Relaxed surfaces of CaIrO3 (Cmcm)

Miller indices refer to the conventional cell with roughly a = 3.1 Å, b = 9.9 Å, c = 7.3 Å. A slab's termination, or an adsorbate's site, needn't be the most stable one. Unless it was free, the lattice is the bulk crystal's, which may come from another functional.

A (001) slab (4 Ca, 4 Ir and 12 O atoms), relaxed in r2SCAN with the first 10 atoms held:
20
Lattice="3.1703 0 0 1.5852 4.8889 0 0 0 28.1382" pbc="T T F"
O 3.17 3.764 6.266
Ir 1.585 4.852 6.737
O 1.585 1.172 7.026
Ca 3.17 2.378 8.39
O 1.585 4.058 8.495
O 1.585 1.226 9.895
Ir 3.17 0.001 10.267
O 3.17 3.661 10.632
O 3.17 0.769 12.09
Ca 1.585 2.459 12.09
O 3.17 3.659 13.557
Ir 3.17 0.001 13.918
O 1.585 1.238 14.268
Ca 3.17 2.459 15.66
O 1.585 4.148 15.766
O 1.585 1.274 17.126
Ir 3.17 0.079 17.588
O 3.17 3.748 18.03
Ca 1.585 2.373 19.112
O 3.17 0.838 19.401

A (001) slab (4 Ca, 4 Ir and 12 O atoms), relaxed in r2SCAN with the first 10 atoms held:
20
Lattice="3.1703 0 0 1.5852 4.8889 0 0 0 28.1382" pbc="T T F"
O 3.17 0.773 6.231
Ca 1.585 2.311 6.508
O 3.17 3.683 7.627
Ir 3.17 0.024 8.055
O 1.585 1.226 8.497
Ca 3.17 2.426 9.904
O 1.585 4.126 9.904
O 1.585 1.226 11.352
Ir 3.17 0.001 11.725
O 3.17 3.661 12.09
O 3.17 0.774 13.546
Ca 1.585 2.479 13.557
O 3.17 3.671 14.997
Ir 3.17 0.023 15.354
O 1.585 1.249 15.747
O 1.585 4.083 17.13
Ca 3.17 2.403 17.244
O 1.585 1.194 18.608
Ir 1.585 4.874 18.89
O 3.17 3.785 19.358

A (001) slab with H added as an adsorbate (12 Ca, 1 H, 12 Ir and 36 O atoms, net moment 0.9 μB), relaxed in r2SCAN with the first 30 atoms held:
61
Lattice="4.7555 4.8889 0 -4.7555 4.8889 0 0 0 28.1382" pbc="T T F"
O 0 0.773 6.231
O -1.585 5.662 6.231
O 1.585 5.662 6.231
Ca -1.585 2.311 6.508
Ca 1.585 2.311 6.508
Ca 0 7.199 6.508
O -3.17 3.683 7.627
O 0 3.683 7.627
O 3.17 3.683 7.627
Ir 0 0.024 8.055
Ir -1.585 4.913 8.055
Ir 1.585 4.913 8.055
O -3.17 6.115 8.497
O 0 6.115 8.497
O 3.17 6.115 8.497
Ca 0 2.426 9.904
O -1.585 4.126 9.904
O 1.585 4.126 9.904
Ca -1.585 7.315 9.904
Ca 1.585 7.315 9.904
O 0 9.015 9.904
O -3.17 6.115 11.352
O 0 6.115 11.352
O 3.17 6.115 11.352
Ir 0 0.001 11.725
Ir -1.585 4.89 11.725
Ir 1.585 4.89 11.725
O -3.17 3.661 12.09
O 0 3.661 12.09
O 3.17 3.661 12.09
O 0.006 0.771 13.55
O -1.585 5.663 13.541
O 1.579 5.66 13.55
Ca -1.585 2.473 13.556
Ca 1.585 2.483 13.551
Ca 0 7.372 13.551
O -3.173 3.677 15.005
O 0.002 3.677 15.005
O 3.17 3.666 14.988
Ir -1.585 4.92 15.349
Ir -0.002 0.026 15.365
Ir 1.587 4.915 15.365
O -3.175 6.148 15.744
O 0.005 6.148 15.744
O 3.17 6.141 15.751
O -1.585 4.123 17.134
O 1.615 4.107 17.147
Ca -1.585 7.296 17.121
O -0.03 8.996 17.147
Ca 0 2.45 17.237
Ca 1.585 7.339 17.237
O 3.17 6.12 18.632
O -3.176 6.199 18.64
O 0.006 6.199 18.64
Ir 0.048 0.073 18.888
Ir -1.585 4.979 18.875
Ir 1.537 4.962 18.888
O 3.17 3.676 19.23
O -3.145 3.872 19.342
O -0.025 3.872 19.342
H -1.585 8.109 20.076

A (001) slab with CH3 added as an adsorbate (1 C, 12 Ca, 3 H, 12 Ir and 36 O atoms, net moment 0.9 μB), relaxed in r2SCAN with the first 30 atoms held:
64
Lattice="4.7555 4.8889 0 -4.7555 4.8889 0 0 0 28.1382" pbc="T T F"
O 0 0.773 6.231
O -1.585 5.662 6.231
O 1.585 5.662 6.231
Ca -1.585 2.311 6.508
Ca 1.585 2.311 6.508
Ca 0 7.199 6.508
O -3.17 3.683 7.627
O 0 3.683 7.627
O 3.17 3.683 7.627
Ir 0 0.024 8.055
Ir -1.585 4.913 8.055
Ir 1.585 4.913 8.055
O -3.17 6.115 8.497
O 0 6.115 8.497
O 3.17 6.115 8.497
Ca 0 2.426 9.904
O -1.585 4.126 9.904
O 1.585 4.126 9.904
Ca -1.585 7.315 9.904
Ca 1.585 7.315 9.904
O 0 9.015 9.904
O -3.17 6.115 11.352
O 0 6.115 11.352
O 3.17 6.115 11.352
Ir 0 0.001 11.725
Ir -1.585 4.89 11.725
Ir 1.585 4.89 11.725
O -3.17 3.661 12.09
O 0 3.661 12.09
O 3.17 3.661 12.09
O 0.008 0.77 13.55
O -1.584 5.662 13.541
Ca -1.584 2.472 13.555
Ca 1.586 2.483 13.551
O 1.58 5.659 13.55
Ca 0.001 7.371 13.551
O -3.17 3.676 15.007
O 0.005 3.676 15.008
O 3.173 3.664 14.987
Ir -1.583 4.921 15.35
Ir 0 0.024 15.365
Ir 1.59 4.913 15.365
O -3.173 6.148 15.741
O 0.007 6.148 15.74
O 3.173 6.141 15.748
O -1.582 4.125 17.137
O 1.63 4.103 17.149
Ca -1.581 7.293 17.136
O -0.038 8.992 17.149
Ca 0.006 2.453 17.227
Ca 1.587 7.341 17.228
O 3.176 6.128 18.623
O -3.171 6.198 18.616
O 0.011 6.197 18.615
Ir 0.047 0.078 18.884
Ir -1.58 4.98 18.876
Ir 1.55 4.967 18.885
O 3.177 3.699 19.307
O -3.145 3.881 19.351
O -0.015 3.881 19.352
C -1.571 8.076 20.636
H 2.286 2.583 20.782
H -0.676 7.464 20.769
H 3.193 4.004 21.366

A (001) slab with CH3 added as an adsorbate (1 C, 12 Ca, 3 H, 12 Ir and 36 O atoms, net moment 0.9 μB), relaxed in r2SCAN with the first 30 atoms held:
64
Lattice="4.7555 4.8889 0 -4.7555 4.8889 0 0 0 28.1382" pbc="T T F"
O 0 0.773 6.231
O -1.585 5.662 6.231
O 1.585 5.662 6.231
Ca -1.585 2.311 6.508
Ca 1.585 2.311 6.508
Ca 0 7.199 6.508
O -3.17 3.683 7.627
O 0 3.683 7.627
O 3.17 3.683 7.627
Ir 0 0.024 8.055
Ir -1.585 4.913 8.055
Ir 1.585 4.913 8.055
O -3.17 6.115 8.497
O 0 6.115 8.497
O 3.17 6.115 8.497
Ca 0 2.426 9.904
O -1.585 4.126 9.904
O 1.585 4.126 9.904
Ca -1.585 7.315 9.904
Ca 1.585 7.315 9.904
O 0 9.015 9.904
O -3.17 6.115 11.352
O 0 6.115 11.352
O 3.17 6.115 11.352
Ir 0 0.001 11.725
Ir -1.585 4.89 11.725
Ir 1.585 4.89 11.725
O -3.17 3.661 12.09
O 0 3.661 12.09
O 3.17 3.661 12.09
Ca -1.585 2.468 13.549
O -1.585 5.662 13.548
O 0.003 0.772 13.551
Ca 1.587 2.476 13.555
O 1.582 5.661 13.55
Ca -0.002 7.365 13.555
O -3.168 3.671 14.982
O -0.004 3.671 14.982
O 3.17 3.675 15.002
Ir 0 0.021 15.363
Ir -1.586 4.893 15.362
Ir 1.584 4.91 15.363
O -3.161 6.122 15.759
O -0.01 6.121 15.759
O 3.17 6.134 15.752
O -1.585 4.145 17.125
O 1.589 4.077 17.138
O -0.005 8.966 17.138
Ca -0.032 2.453 17.276
Ca -1.585 7.266 17.268
Ca 1.616 7.343 17.275
O -3.173 6.089 18.65
O 3.169 6.111 18.623
O 0.001 6.09 18.651
Ir 0.002 0.008 18.884
Ir 1.58 4.897 18.883
Ir -1.587 4.944 19.135
O -3.158 3.797 19.368
O -0.015 3.798 19.368
O 3.169 3.857 19.397
H -1.468 6.744 21.013
C -1.601 5.663 21.051
H -2.556 5.417 21.516
H -0.792 5.196 21.612
